Computed properties of Ti2SnN3Br (P4/mmm)

The formula and the starting structure were drawn at random, so another structure may well be more stable.

Method
We optimised the atoms and lattice with plane-wave PBEsol in VASP, keeping the symmetry. For comparison we relaxed it with the machine-learned potential PET-OMat-S.

Computing times, on virtual CPUs of a shared server
Method | k-points | One run
PBEsol (VASP) | 12×12×4 | 4.1 min on 1 CPU
PET-OMat-S | n/a | under 1 s on 1 CPU
One run is the wall time to compute the 7-atom cell from scratch, at fixed geometry with those k-points, plus any analysis of its bands, orbitals and charges, which differs between methods.

The density of states is a broadened average over interpolated bands, and can be 20% or more from the value at the Fermi level itself. The formation energy's elemental references include the Br2 molecule.

Structure
The crystal is tetragonal (P4/mmm). Its primitive cell in extended XYZ format, in Å:
7
Lattice="3.0572 0 0 0 3.0572 0 0 0 9.69" pbc="T T T"
N 1.529 1.529 2.655
N 0 0 4.845
N 1.529 1.529 7.035
Ti 0 0 2.44
Ti 0 0 7.25
Br 0 0 0
Sn 1.529 1.529 4.845

Properties
Property | Method and value
Formation energy (eV/atom) | PBEsol gives −0.768, PET-OMat-S gives −0.646
Volume per atom (Å³) | PBEsol gives 12.94, PET-OMat-S gives 13.44
Bulk modulus (GPa) | PBEsol gives 168, PET-OMat-S gives 147
Density of states at E_F (states/eV per atom) | PBEsol gives 0.45
Shear modulus (GPa) | PBEsol gives 91, PET-OMat-S gives 74
Highest phonon at Γ (cm⁻¹) | PBEsol gives 522, PET-OMat-S gives 497

It has no band gap in PBEsol, and the states at the Fermi level are mainly Ti d.

Stability
At 0 K, PBEsol finds no imaginary vibration at the zone centre, though PET-OMat-S finds a vibration that is very soft or unstable.